Relaxed point defects in Sc2SiO5 (C2/c)

Each is one defect in a periodic cell, named by the atoms that it adds and removes. Nearby atoms may have rearranged, and its site needn't be the most stable one. Unless it was free, the lattice is the bulk crystal's, which may come from another functional.

One interstitial Na atom (NaO60Sc24Si12, atomic moments summing to 0.8 μB), loosely relaxed in r2SCAN:
97
Lattice="-5.1363 0 8.54 -6.8322 9.6384 -0.0018 -6.8322 -9.6384 -0.0018" pbc="T T T"
Sc -7.692 4.898 0.024
Sc -7.51 -8.057 0.101
Sc -7.522 -1.642 0.129
O -3.051 -2.712 0.533
O -9.936 0.514 0.557
O -3.075 3.744 0.56
O -7.54 -3.803 0.922
O -7.547 2.621 0.888
Na -5.164 4.441 0.896
O -7.561 9.05 0.932
O -6.422 -6.59 1.148
O -6.397 -0.16 1.152
O -2.502 1.282 1.218
O -6.477 6.269 1.208
O -9.35 -1.908 1.251
Sc -2.712 -0.784 1.331
Sc -9.534 2.433 1.33
O -9.376 4.511 1.278
Sc -9.468 -3.96 1.371
O -5.036 -4.182 1.598
O -11.87 -1.017 1.624
Si -10.294 -0.637 1.635
O -5.007 2.269 1.577
Si -3.401 2.557 1.616
Si -10.293 5.808 1.631
Si -5.932 -0.627 2.638
Si -12.778 2.6 2.634
O -11.241 -4.117 2.684
O -4.359 -1.012 2.656
O -11.209 2.203 2.653
Si -6.009 5.883 2.729
Sc -13.516 -0.714 2.948
Sc -6.684 2.439 2.937
Sc -6.649 -3.958 2.954
O -6.887 -1.887 3.02
O -13.727 1.338 3.037
O -9.794 -6.601 3.096
O -9.823 -0.178 3.115
O -6.845 4.528 3.061
O -9.809 6.283 3.105
O -8.654 2.571 3.328
O -8.652 -3.827 3.354
O -8.668 9.045 3.359
O -6.276 0.537 3.707
O -13.124 3.762 3.704
O -13.239 -2.633 3.788
Sc -8.72 -1.631 4.147
Sc -8.714 4.775 4.094
Sc -8.724 -8.062 4.165
Sc -10.1 -4.774 4.391
Sc -10.105 1.619 4.376
Sc -10.079 8.049 4.396
O -5.642 -3.734 4.835
O -12.476 -0.522 4.828
O -5.616 2.677 4.808
O -10.132 3.766 5.125
O -10.132 -9.05 5.198
O -10.142 -2.613 5.183
O -9.048 -6.28 5.419
O -8.983 0.164 5.422
O -11.919 -4.511 5.498
O -5.086 -1.3 5.487
O -9.03 6.549 5.457
Sc -12.13 -2.44 5.647
Sc -5.284 0.76 5.6
O -11.91 1.891 5.564
Sc -12.117 3.972 5.605
O -7.575 4.187 5.811
Si -12.829 -5.805 5.871
Si -6.025 -2.564 5.883
O -7.604 -2.214 5.85
Si -12.86 0.62 5.906
O -14.436 0.994 5.869
Si -8.556 -5.826 6.892
Si -15.376 -2.638 6.94
Si -8.513 0.615 6.907
O -6.937 1.003 6.93
O -13.82 4.212 6.871
O -13.792 -2.282 6.969
Sc -9.228 3.934 7.032
Sc -9.241 -2.467 7.189
Sc -16.066 0.731 7.209
O -9.472 -4.542 7.294
O -16.287 -1.34 7.321
O -9.461 1.889 7.297
O -12.377 -6.253 7.365
O -12.425 0.126 7.391
O -12.421 6.661 7.39
O -11.227 -9.045 7.629
O -11.225 -2.601 7.624
O -11.244 3.937 7.573
O -15.752 -3.799 8.013
O -8.864 -0.547 7.981
O -15.704 2.658 7.975
Sc -11.276 -4.793 8.417
Sc -11.301 1.579 8.406
Sc -11.287 8.081 8.438

One interstitial Mg atom (MgO60Sc24Si12, charge +2), loosely relaxed in r2SCAN:
97
Lattice="-5.1363 0 8.54 -6.8322 9.6384 -0.0018 -6.8322 -9.6384 -0.0018" pbc="T T T"
Sc -7.517 -8.062 0.129
Sc -7.474 -1.62 0.124
Sc -7.733 4.817 0.069
O -3.027 -2.732 0.558
O -9.94 0.497 0.581
O -3.173 3.792 0.586
Mg -4.987 4.752 0.705
O -7.46 -3.795 0.931
O -7.588 2.652 0.88
O -7.562 9.047 0.937
O -6.427 -6.584 1.176
O -6.364 -0.123 1.178
O -2.559 1.306 1.217
O -6.43 6.034 1.204
O -9.312 -1.921 1.255
O -9.362 4.494 1.346
Sc -9.328 -3.941 1.407
Sc -2.713 -0.786 1.354
Sc -9.565 2.406 1.36
O -5.009 -4.209 1.635
O -11.876 -1.091 1.569
Si -10.305 -0.68 1.63
O -5.071 2.411 1.588
Si -3.448 2.579 1.65
Si -10.274 5.807 1.667
O -11.254 -4.27 2.593
O -4.344 -1.014 2.698
Si -5.915 -0.624 2.661
O -11.217 2.168 2.676
Si -12.778 2.591 2.656
Si -6.011 5.781 2.774
Sc -13.486 -0.723 2.945
Sc -6.586 -3.948 2.99
O -6.872 -1.89 3.025
O -13.731 1.332 3.045
Sc -6.704 2.419 2.99
O -9.788 -6.61 3.117
O -9.878 -0.239 3.134
O -9.802 6.294 3.139
O -6.894 4.492 3.195
O -8.618 -3.867 3.348
O -8.676 2.483 3.349
O -8.64 9.033 3.378
O -6.263 0.526 3.744
O -13.081 3.756 3.742
O -13.169 -2.649 3.752
Sc -8.735 4.824 4.142
Sc -8.714 -8.087 4.174
Sc -8.702 -1.639 4.168
Sc -10.075 -4.818 4.384
Sc -10.121 1.53 4.369
Sc -10.057 8.072 4.437
O -12.456 -0.513 4.848
O -5.614 2.665 4.828
O -5.601 -3.736 4.869
O -10.124 -9.061 5.214
O -10.114 -2.652 5.166
O -10.113 3.769 5.174
O -9.022 -6.28 5.428
O -8.967 0.123 5.435
O -11.894 -4.519 5.461
O -8.996 6.536 5.469
Sc -12.094 -2.445 5.645
O -5.054 -1.313 5.615
Sc -5.276 0.758 5.62
O -11.887 1.905 5.628
Sc -12.102 3.969 5.6
O -7.55 4.208 5.838
Si -12.802 -5.801 5.879
Si -6.008 -2.589 5.94
O -7.585 -2.242 5.865
Si -12.85 0.624 5.931
O -14.423 1.006 5.882
Si -8.529 -5.841 6.903
Si -8.496 0.578 6.922
O -6.933 1.018 6.948
O -13.775 4.171 6.888
Si -15.352 -2.649 6.955
O -13.763 -2.32 6.995
Sc -9.143 3.815 6.996
Sc -9.21 -2.482 7.205
Sc -16.036 0.733 7.222
O -9.43 -4.55 7.32
O -16.253 -1.338 7.307
O -9.466 1.843 7.307
O -12.364 -6.238 7.383
O -12.426 0.141 7.425
O -12.422 6.606 7.447
O -11.196 -2.58 7.613
O -11.213 -9.04 7.659
O -11.127 3.953 7.735
O -15.768 -3.808 8.032
O -8.826 -0.579 7.998
O -15.691 2.658 7.997
Sc -11.221 -4.832 8.447
Sc -11.321 1.619 8.432
Sc -11.302 8.164 8.351

One interstitial Mg atom (MgO60Sc24Si12), loosely relaxed in r2SCAN:
97
Lattice="-5.1363 0 8.54 -6.8322 9.6384 -0.0018 -6.8322 -9.6384 -0.0018" pbc="T T T"
Sc -7.532 -8.034 0.091
Sc -7.481 -1.685 0.1
Sc -7.656 5.218 0.207
O -3.033 -2.774 0.532
O -9.923 0.511 0.546
O -3.147 3.745 0.562
Mg -5.079 4.424 0.807
O -7.541 9.299 0.846
O -7.505 -3.822 0.933
O -7.566 2.391 0.993
O -6.32 -0.235 1.116
O -6.428 -6.61 1.182
O -9.309 -1.913 1.229
O -2.575 1.266 1.204
Sc -2.617 -0.84 1.338
Sc -9.539 2.426 1.334
Sc -9.437 -3.941 1.378
O -9.336 4.497 1.372
O -5.032 -4.231 1.611
O -11.836 -1.04 1.562
Si -10.268 -0.65 1.612
O -5.046 2.413 1.579
Si -3.415 2.547 1.644
O -7.215 6.918 1.606
Si -10.297 5.781 1.661
O -11.233 -4.272 2.526
Si -6.16 5.844 2.459
O -4.31 -1 2.649
Si -5.889 -0.643 2.63
O -11.2 2.155 2.656
Si -12.776 2.544 2.66
Sc -13.505 -0.915 2.899
Sc -6.618 -3.999 2.981
O -6.83 -1.911 3.048
Sc -6.738 2.489 2.963
O -9.754 -6.626 3.104
O -9.809 -0.22 3.107
O -13.693 1.268 3.067
O -9.89 6.285 3.145
O -6.97 4.566 3.189
O -8.632 -3.838 3.345
O -8.635 9.011 3.35
O -8.692 2.543 3.392
O -12.921 -2.737 3.746
O -6.248 0.557 3.656
O -13.088 3.716 3.745
Sc -8.762 4.812 4.114
Sc -8.649 -8.081 4.158
Sc -8.688 -1.661 4.155
Sc -10.12 -4.802 4.335
Sc -10.121 1.554 4.364
Sc -10.056 8.071 4.393
O -12.494 -0.557 4.82
O -5.612 2.688 4.817
O -5.628 -3.776 4.888
O -10.098 -9.04 5.167
O -10.098 -2.647 5.179
O -10.146 3.762 5.177
O -8.947 -6.227 5.419
O -8.984 0.112 5.422
O -5.074 -1.291 5.452
O -9.01 6.549 5.45
O -11.843 -4.547 5.554
Sc -12.108 -2.484 5.591
Sc -5.256 0.777 5.561
O -11.891 1.867 5.596
Sc -12.127 3.944 5.697
O -7.564 4.211 5.828
Si -12.819 -5.795 5.882
Si -5.982 -2.561 5.892
O -7.565 -2.234 5.872
Si -12.847 0.584 5.899
O -14.411 0.997 5.885
Si -8.482 -5.801 6.917
Si -15.376 -2.66 6.948
Si -8.489 0.568 6.902
O -6.931 1.013 6.883
O -13.779 -2.345 6.972
Sc -9.186 3.836 6.988
O -13.746 4.249 6.999
Sc -9.221 -2.497 7.192
Sc -16.032 0.748 7.196
O -9.431 -4.55 7.345
O -16.263 -1.334 7.304
O -9.461 1.827 7.296
O -12.411 -6.237 7.392
O -12.408 0.086 7.385
O -12.315 6.737 7.408
O -11.201 -8.985 7.569
O -11.193 -2.635 7.629
O -11.158 3.905 7.686
O -8.788 -0.598 7.981
O -15.665 2.661 7.974
O -8.947 5.804 8.017
Sc -11.253 -4.814 8.415
Sc -11.322 1.527 8.44
Sc -11.3 8.257 8.415

One interstitial Mg atom (MgO60Sc24Si12, charge +1, atomic moments summing to 0.8 μB), loosely relaxed in r2SCAN:
97
Lattice="-5.1363 0 8.54 -6.8322 9.6384 -0.0018 -6.8322 -9.6384 -0.0018" pbc="T T T"
Sc -7.512 -8.068 0.112
Sc -7.481 -1.624 0.126
Sc -7.721 4.831 0.074
O -3.051 -2.72 0.557
O -9.941 0.503 0.568
O -3.122 3.808 0.585
Mg -5.002 4.666 0.713
O -7.47 -3.791 0.923
O -7.592 2.614 0.862
O -7.566 9.043 0.943
O -6.439 -6.585 1.172
O -6.352 -0.128 1.157
O -2.554 1.304 1.2
O -6.373 6.126 1.172
O -9.322 -1.91 1.254
Sc -2.717 -0.784 1.344
Sc -9.562 2.416 1.347
Sc -9.347 -3.934 1.392
O -9.381 4.498 1.357
O -5.054 2.459 1.534
O -5.023 -4.201 1.631
O -11.872 -1.056 1.598
Si -10.3 -0.658 1.634
Si -3.425 2.591 1.625
Si -10.287 5.812 1.665
O -11.242 -4.265 2.582
Si -5.917 -0.62 2.646
O -4.346 -1.008 2.685
O -11.226 2.174 2.669
Si -12.786 2.599 2.656
Si -5.994 5.814 2.738
Sc -13.498 -0.714 2.949
Sc -6.7 2.438 2.936
Sc -6.598 -3.954 2.993
O -6.88 -1.88 3.013
O -13.736 1.336 3.048
O -9.793 -6.624 3.109
O -9.856 -0.211 3.127
O -6.878 4.513 3.106
O -9.81 6.31 3.131
O -8.629 -3.861 3.342
O -8.659 2.502 3.324
O -8.652 9.039 3.38
O -13.158 -2.644 3.747
O -6.26 0.543 3.714
O -13.1 3.758 3.741
Sc -8.732 4.783 4.097
Sc -8.719 -8.086 4.178
Sc -8.708 -1.617 4.163
Sc -10.078 -4.82 4.374
Sc -10.122 1.591 4.376
Sc -10.067 8.049 4.428
O -5.589 2.673 4.796
O -5.618 -3.731 4.861
O -12.48 -0.519 4.85
O -10.139 3.726 5.096
O -10.128 -9.056 5.216
O -10.123 -2.631 5.159
O -9.046 -6.28 5.427
O -8.969 0.145 5.423
O -11.88 -4.517 5.459
O -5.073 -1.302 5.546
O -9.026 6.517 5.479
Sc -12.105 -2.449 5.647
Sc -5.279 0.763 5.601
Sc -12.101 3.98 5.644
O -11.89 1.887 5.665
O -7.528 4.203 5.79
Si -12.79 -5.806 5.857
Si -6.015 -2.573 5.921
O -7.594 -2.226 5.855
Si -12.865 0.615 5.938
O -14.436 1.003 5.887
Si -8.55 -5.843 6.904
Si -8.498 0.598 6.909
O -6.928 1.012 6.932
Sc -9.179 3.874 6.925
O -13.803 4.148 6.889
Si -15.371 -2.657 6.957
O -13.779 -2.336 6.995
Sc -9.214 -2.479 7.198
Sc -16.059 0.728 7.222
O -9.445 -4.544 7.315
O -16.267 -1.344 7.314
O -9.451 1.868 7.291
O -12.35 -6.247 7.361
O -12.447 0.11 7.423
O -12.425 6.638 7.425
O -11.201 -2.582 7.608
O -11.225 -9.056 7.654
O -11.132 3.962 7.702
O -15.79 -3.805 8.044
O -8.832 -0.566 7.983
O -15.738 2.659 7.995
Sc -11.231 -4.831 8.441
Sc -11.32 1.621 8.383
Sc -11.295 8.117 8.395

One interstitial Ag atom (AgO60Sc24Si12, charge +1), loosely relaxed in r2SCAN:
97
Lattice="-5.1363 0 8.54 -6.8322 9.6384 -0.0018 -6.8322 -9.6384 -0.0018" pbc="T T T"
Sc -7.511 -8.067 0.111
Sc -7.487 -1.723 0.088
Sc -7.536 4.807 0.081
O -3.085 -2.685 0.545
O -3.062 3.729 0.521
O -10.107 0.54 0.618
O -7.56 -3.829 0.916
O -7.623 2.531 0.899
O -7.579 9.038 0.882
O -6.253 -0.299 1.111
O -6.455 6.242 1.125
O -6.365 -6.614 1.154
O -9.387 -1.909 1.172
O -2.519 1.302 1.231
O -9.337 4.543 1.227
Sc -9.561 -3.991 1.31
Sc -2.705 -0.763 1.297
Sc -9.665 2.542 1.294
O -5.039 2.249 1.52
O -5.016 -4.215 1.615
O -11.963 -1.126 1.56
Si -10.419 -0.718 1.6
Si -3.45 2.582 1.594
Si -10.275 5.816 1.637
Ag -8.124 0.459 2.197
O -11.211 -4.217 2.627
Si -5.808 -0.711 2.638
Si -5.95 5.822 2.607
O -4.267 -1.125 2.667
O -11.178 2.25 2.736
Si -12.769 2.58 2.654
Sc -6.668 -3.99 2.932
Sc -13.517 -0.764 2.944
O -13.701 1.3 3.017
Sc -6.553 2.557 2.952
O -6.89 4.552 3.018
O -9.85 -6.606 3.09
O -6.84 -1.905 3.06
O -10.004 -0.334 3.141
O -9.775 6.235 3.12
O -8.671 -3.822 3.337
O -8.6 2.562 3.383
O -8.646 9.032 3.353
O -6.111 0.544 3.629
O -13.13 -2.679 3.699
O -13.167 3.73 3.722
Sc -8.714 -8.067 4.132
Sc -8.748 -1.745 4.16
Sc -8.697 4.794 4.164
Sc -10.111 -4.81 4.364
Sc -10.036 8.048 4.409
Sc -10.074 1.703 4.479
O -5.649 -3.766 4.799
O -5.651 2.673 4.842
O -12.527 -0.55 4.855
O -10.125 -9.046 5.172
O -10.149 -2.662 5.196
O -10.144 3.803 5.171
O -8.917 0.156 5.346
O -8.996 -6.256 5.393
O -8.967 6.56 5.429
O -11.924 -4.544 5.495
O -5.079 -1.333 5.512
Sc -12.138 -2.481 5.586
Sc -5.27 0.741 5.598
O -11.924 1.883 5.584
Sc -12.146 3.96 5.591
Si -12.853 -5.81 5.916
Si -6.022 -2.612 5.868
O -7.604 -2.259 5.853
Si -12.883 0.606 5.927
O -14.451 1.005 5.866
O -7.599 4.194 5.883
Si -8.518 -5.811 6.876
Si -15.344 -2.615 6.916
O -13.762 -2.264 6.937
Si -8.483 0.603 6.853
O -6.915 1.002 6.918
O -13.774 4.2 6.907
Sc -9.23 -2.485 7.208
Sc -16.09 0.738 7.187
O -9.453 1.877 7.188
Sc -9.235 3.957 7.201
O -9.448 -4.547 7.301
O -16.283 -1.332 7.271
O -12.376 -6.256 7.399
O -12.447 0.155 7.431
O -12.396 6.555 7.352
O -11.236 -9.043 7.605
O -11.216 -2.65 7.602
O -11.235 3.792 7.633
O -8.842 -0.548 7.931
O -15.707 2.667 7.948
O -15.726 -3.767 7.984
Sc -11.292 1.679 8.336
Sc -11.261 -4.81 8.426
Sc -11.328 8.049 8.366

One interstitial Ag atom (AgO60Sc24Si12, charge +3), loosely relaxed in r2SCAN:
97
Lattice="-5.1363 0 8.54 -6.8322 9.6384 -0.0018 -6.8322 -9.6384 -0.0018" pbc="T T T"
Sc -7.487 -8.005 0.136
Sc -7.571 -1.744 0.121
O -3.016 -2.714 0.579
O -9.944 0.541 0.584
O -3.175 3.761 0.59
O -7.599 -3.826 0.936
O -7.425 2.233 0.906
Ag -6.572 4.04 0.865
O -7.571 8.939 0.938
O -6.472 6.118 1.101
O -6.375 -6.549 1.159
O -6.373 -0.401 1.202
Sc -9.583 -3.954 1.347
O -9.34 -1.895 1.278
O -2.458 1.35 1.25
Sc -9.551 2.445 1.331
O -9.368 4.557 1.294
Sc -2.705 -0.678 1.386
O -5.08 -4.13 1.629
O -11.853 -1.055 1.622
Si -10.282 -0.626 1.656
O -4.992 2.108 1.667
Si -3.437 2.585 1.667
Si -10.35 5.808 1.726
Si -12.741 2.591 2.633
O -11.218 -4.135 2.675
O -4.313 -1.093 2.666
Si -5.894 -0.773 2.714
O -11.157 2.246 2.656
Si -5.95 5.828 2.666
Sc -13.512 -0.732 2.936
O -6.816 4.42 2.906
Sc -6.724 -4.032 2.978
O -13.684 1.31 2.965
O -9.805 -6.57 3.139
O -9.824 -0.167 3.142
Sc -6.664 2.247 3.078
O -6.855 -1.987 3.178
O -9.816 6.264 3.168
O -8.698 -3.812 3.373
O -8.636 2.6 3.351
O -8.658 9.098 3.362
O -13.305 -2.725 3.699
O -6.255 0.43 3.741
O -13.146 3.702 3.742
Sc -8.65 -8.014 4.174
Sc -8.727 -1.652 4.154
Sc -8.761 4.763 4.181
Sc -10.087 -4.811 4.384
Sc -10.075 1.601 4.396
Sc -10.01 8.066 4.415
O -12.51 -0.582 4.804
O -5.664 -3.779 4.851
O -5.686 2.628 4.857
O -10.081 -8.947 5.225
O -10.171 -2.581 5.208
O -10.155 3.814 5.223
O -5.052 -1.265 5.329
O -8.945 -6.211 5.447
O -11.932 -4.558 5.443
O -8.947 0.147 5.442
O -8.993 6.541 5.438
O -11.864 1.85 5.5
Sc -12.185 -2.492 5.598
Sc -5.225 0.755 5.635
Sc -12.165 3.934 5.614
Si -6.002 -2.497 5.765
O -7.595 4.196 5.847
Si -12.852 -5.816 5.9
O -7.598 -2.22 5.917
Si -12.801 0.584 5.895
O -14.361 1.027 5.886
Si -8.509 -5.749 6.929
Si -15.358 -2.613 6.908
O -13.777 -2.28 6.936
Si -8.474 0.608 6.923
O -6.888 0.907 6.996
O -13.786 4.393 6.975
Sc -9.381 -2.402 7.13
O -16.231 -1.273 7.218
Sc -15.983 0.797 7.187
Sc -9.181 3.968 7.205
O -9.398 1.9 7.305
O -12.282 6.891 7.287
O -12.393 -6.25 7.392
O -9.432 -4.479 7.362
O -12.318 0.04 7.357
O -11.229 3.849 7.549
O -11.289 -2.691 7.606
O -11.177 -9.023 7.676
O -15.742 -3.736 8.009
O -9.012 -0.481 8.04
O -15.619 2.707 7.99
Sc -11.297 -4.774 8.443
Sc -13.426 5.78 8.419
Sc -11.173 8.268 8.371
Sc -11.019 1.146 8.479

One interstitial Ag atom (AgO60Sc24Si12, charge -1), loosely relaxed in r2SCAN:
97
Lattice="-5.1363 0 8.54 -6.8322 9.6384 -0.0018 -6.8322 -9.6384 -0.0018" pbc="T T T"
Sc -7.539 -8.067 0.113
Sc -7.557 4.769 0.083
Sc -7.448 -1.663 0.189
O -3.037 3.726 0.528
O -3.14 -2.695 0.562
O -10.321 0.525 0.624
O -7.583 2.778 0.783
O -7.563 -3.807 0.918
O -7.627 9.03 0.885
O -5.795 -0.421 0.962
O -6.47 6.202 1.122
O -6.418 -6.6 1.153
O -2.559 1.289 1.245
O -9.383 4.525 1.199
Sc -9.562 -3.976 1.306
O -9.438 -1.895 1.263
Sc -2.76 -0.781 1.295
Sc -9.577 2.463 1.284
O -12.034 -1.2 1.523
O -5.036 -4.222 1.635
O -5.045 2.311 1.564
Si -3.452 2.597 1.612
Si -10.508 -0.711 1.656
Si -10.285 5.791 1.655
Ag -8.102 0.387 2.106
O -11.198 -4.219 2.621
Si -5.709 -0.708 2.569
Si -12.777 2.597 2.64
Si -5.95 5.794 2.602
O -11.186 2.297 2.689
O -4.196 -1.233 2.763
Sc -6.664 -3.97 2.944
O -6.804 -1.883 2.945
Sc -13.51 -0.78 2.956
O -13.684 1.296 3.009
Sc -6.629 2.461 2.957
O -6.854 4.523 3.049
O -9.809 -6.596 3.095
O -9.754 6.186 3.134
O -10.288 -0.37 3.238
O -8.666 -3.798 3.339
O -8.645 2.717 3.41
O -8.624 9.043 3.399
O -5.892 0.52 3.619
O -13.107 -2.693 3.693
O -13.182 3.736 3.718
Sc -8.701 -8.074 4.144
Sc -8.776 -1.676 4.07
Sc -8.67 4.745 4.155
Sc -10.106 -4.784 4.361
Sc -10.091 1.685 4.38
Sc -9.998 8.038 4.472
O -5.622 -3.756 4.801
O -5.669 2.66 4.847
O -12.632 -0.586 4.919
O -10.113 -9.035 5.195
O -10.158 -2.624 5.18
O -10.134 3.786 5.191
O -8.889 0.228 5.311
O -9.023 -6.247 5.39
O -8.894 6.551 5.437
O -11.92 -4.547 5.491
O -11.921 1.855 5.519
Sc -12.151 -2.485 5.62
O -5.067 -1.336 5.574
Sc -5.261 0.741 5.584
Sc -12.114 3.948 5.599
O -7.62 -2.258 5.75
Si -12.846 -5.817 5.915
Si -6.042 -2.607 5.86
O -14.457 1.057 5.899
O -7.588 4.184 5.914
Si -12.898 0.622 5.951
Si -8.469 0.633 6.832
Si -8.521 -5.816 6.87
Si -15.328 -2.619 6.936
O -6.918 1.098 6.893
O -13.784 4.203 6.865
O -13.751 -2.257 7.028
Sc -9.222 -2.487 7.174
O -16.306 -1.348 7.225
Sc -16.116 0.737 7.21
Sc -9.254 3.932 7.201
O -9.453 -4.549 7.289
O -9.478 1.835 7.288
O -12.34 -6.243 7.395
O -12.494 6.582 7.366
O -12.463 0.191 7.461
O -11.268 -9.05 7.618
O -11.213 -2.634 7.602
O -11.222 3.861 7.56
O -8.686 -0.601 7.84
O -15.693 2.659 7.936
O -15.731 -3.773 7.995
Sc -11.38 8.049 8.342
Sc -11.262 -4.783 8.43
Sc -11.305 1.617 8.466

One interstitial Ag atom (AgO60Sc24Si12, charge -3), loosely relaxed in r2SCAN:
97
Lattice="-5.1363 0 8.54 -6.8322 9.6384 -0.0018 -6.8322 -9.6384 -0.0018" pbc="T T T"
Sc -7.548 -8.039 0.094
Sc -7.542 4.791 0.083
Sc -7.52 -1.647 0.235
O -3.027 3.72 0.496
O -3.185 -2.649 0.557
O -10.256 0.537 0.587
O -7.587 2.814 0.775
O -7.638 9.062 0.849
O -7.564 -3.78 0.911
O -5.813 -0.371 0.976
O -9.596 -1.99 1.145
O -6.429 6.248 1.104
O -6.481 -6.56 1.158
O -2.556 1.311 1.235
O -9.353 4.59 1.204
Sc -9.572 -3.991 1.275
Sc -2.77 -0.747 1.286
Sc -9.548 2.497 1.285
O -12.044 -1.089 1.463
O -5.031 -4.241 1.62
Si -10.472 -0.695 1.637
O -5.032 2.357 1.608
Si -3.443 2.622 1.609
Si -10.295 5.825 1.641
Ag -8.12 0.33 2.12
O -11.193 -4.236 2.606
Si -5.766 -0.687 2.587
O -11.204 2.355 2.623
Si -12.791 2.622 2.623
Si -5.931 5.825 2.586
O -4.191 -1.08 2.763
Sc -6.651 -3.994 2.949
Sc -13.463 -0.748 2.943
O -13.679 1.311 2.993
Sc -6.692 2.498 2.952
O -6.87 4.589 3.025
O -9.753 -6.563 3.075
O -6.625 -1.995 3.078
O -9.799 6.253 3.122
O -10.402 -0.391 3.247
O -8.661 -3.781 3.313
O -8.591 9.066 3.381
O -8.646 2.833 3.468
O -5.975 0.541 3.646
O -13.046 -2.651 3.671
O -13.202 3.719 3.739
Sc -8.701 -1.656 3.99
Sc -8.682 -8.041 4.138
Sc -10.057 1.577 4.215
Sc -8.684 4.804 4.152
Sc -10.097 -4.724 4.359
Sc -9.991 8.09 4.447
O -5.637 2.691 4.841
O -12.43 5.843 4.84
O -12.687 -0.577 4.94
O -10.105 -9.01 5.175
O -10.154 -2.617 5.164
O -10.138 3.902 5.22
O -8.874 0.222 5.299
O -9.028 -6.207 5.384
O -8.859 6.62 5.392
O -11.918 -4.513 5.486
O -11.88 1.838 5.462
Sc -12.132 -2.449 5.638
O -5.054 -1.33 5.579
Sc -5.265 0.765 5.56
Sc -12.091 3.919 5.612
O -7.603 -2.268 5.737
Si -12.838 -5.789 5.9
Si -6.029 -2.612 5.852
O -14.441 1.128 5.9
O -7.576 4.21 5.897
Si -12.885 0.658 5.953
Si -8.474 0.655 6.812
Si -8.525 -5.792 6.869
Si -15.334 -2.606 6.917
O -6.92 1.128 6.871
O -13.784 4.2 6.877
O -13.76 -2.26 7.029
Sc -9.229 -2.451 7.128
O -16.312 -1.329 7.199
Sc -16.102 0.765 7.212
Sc -9.27 3.921 7.161
O -9.441 -4.512 7.282
O -9.478 1.837 7.302
O -12.335 -6.208 7.385
O -12.505 6.606 7.376
O -12.482 0.227 7.467
O -11.261 -9.008 7.599
O -11.206 -2.615 7.602
O -11.225 3.873 7.566
O -8.673 -0.58 7.825
O -15.732 2.691 7.928
O -8.932 5.845 7.927
Sc -11.38 8.085 8.317
Sc -11.266 -4.725 8.407
Sc -11.296 1.591 8.536

One interstitial Ag atom (AgO60Sc24Si12, charge -2, atomic moments summing to 0.8 μB), loosely relaxed in r2SCAN:
97
Lattice="-5.1363 0 8.54 -6.8322 9.6384 -0.0018 -6.8322 -9.6384 -0.0018" pbc="T T T"
Sc -7.544 -8.061 0.107
Sc -7.553 4.773 0.08
Sc -7.479 -1.672 0.226
O -3.013 3.718 0.515
O -3.151 -2.687 0.557
O -10.316 0.528 0.623
O -7.591 2.797 0.773
O -7.57 -3.808 0.917
O -7.632 9.034 0.879
O -5.772 -0.412 0.97
O -6.467 6.211 1.126
O -6.443 -6.595 1.158
O -2.557 1.289 1.243
O -9.379 4.539 1.193
Sc -9.57 -3.986 1.311
O -9.498 -1.93 1.261
Sc -2.767 -0.778 1.286
Sc -9.561 2.471 1.286
O -12.043 -1.181 1.52
O -5.033 -4.231 1.628
O -5.027 2.348 1.583
Si -3.437 2.607 1.612
Si -10.287 5.797 1.648
Si -10.51 -0.7 1.667
Ag -8.095 0.351 2.095
O -11.203 -4.226 2.627
Si -5.713 -0.71 2.576
Si -12.784 2.602 2.638
Si -5.952 5.797 2.607
O -11.193 2.329 2.669
O -4.184 -1.207 2.765
Sc -6.659 -3.987 2.944
Sc -6.645 2.46 2.944
O -6.734 -1.934 2.983
Sc -13.503 -0.78 2.963
O -13.679 1.293 3.009
O -9.772 -6.587 3.089
O -6.862 4.535 3.051
O -9.761 6.193 3.13
O -8.661 -3.802 3.336
O -10.349 -0.335 3.251
O -8.647 2.731 3.415
O -8.618 9.045 3.401
O -5.903 0.517 3.626
O -13.101 -2.689 3.697
O -13.199 3.722 3.731
Sc -8.742 -1.66 4.02
Sc -8.693 -8.067 4.149
Sc -8.676 4.742 4.153
Sc -10.096 1.642 4.335
Sc -10.102 -4.762 4.369
Sc -9.994 8.041 4.469
O -5.596 -3.777 4.815
O -5.657 2.661 4.847
O -12.655 -0.593 4.932
O -10.11 -9.032 5.195
O -10.161 -2.624 5.171
O -10.129 3.791 5.196
O -8.88 0.227 5.306
O -9.025 -6.245 5.391
O -8.898 6.554 5.434
O -11.921 -4.544 5.496
O -11.917 1.84 5.506
Sc -12.143 -2.481 5.639
O -5.062 -1.339 5.564
Sc -5.262 0.742 5.579
Sc -12.099 3.93 5.606
O -7.61 -2.276 5.734
Si -12.844 -5.818 5.911
Si -6.034 -2.615 5.853
O -14.454 1.068 5.906
O -7.586 4.181 5.911
Si -12.896 0.621 5.962
Si -8.472 0.638 6.826
Si -8.519 -5.816 6.87
Si -15.337 -2.629 6.939
O -6.919 1.104 6.888
O -13.783 4.202 6.863
O -13.761 -2.28 7.039
Sc -9.227 -2.482 7.142
O -16.309 -1.35 7.228
Sc -16.113 0.737 7.214
Sc -9.263 3.916 7.194
O -9.448 -4.545 7.281
O -9.48 1.827 7.302
O -12.336 -6.24 7.392
O -12.495 6.595 7.369
O -12.475 0.18 7.468
O -11.267 -9.045 7.617
O -11.21 -2.644 7.605
O -11.223 3.886 7.553
O -8.677 -0.604 7.827
O -15.699 2.661 7.934
O -15.755 -3.787 7.987
Sc -11.382 8.052 8.345
Sc -11.264 -4.762 8.419
Sc -11.308 1.571 8.529
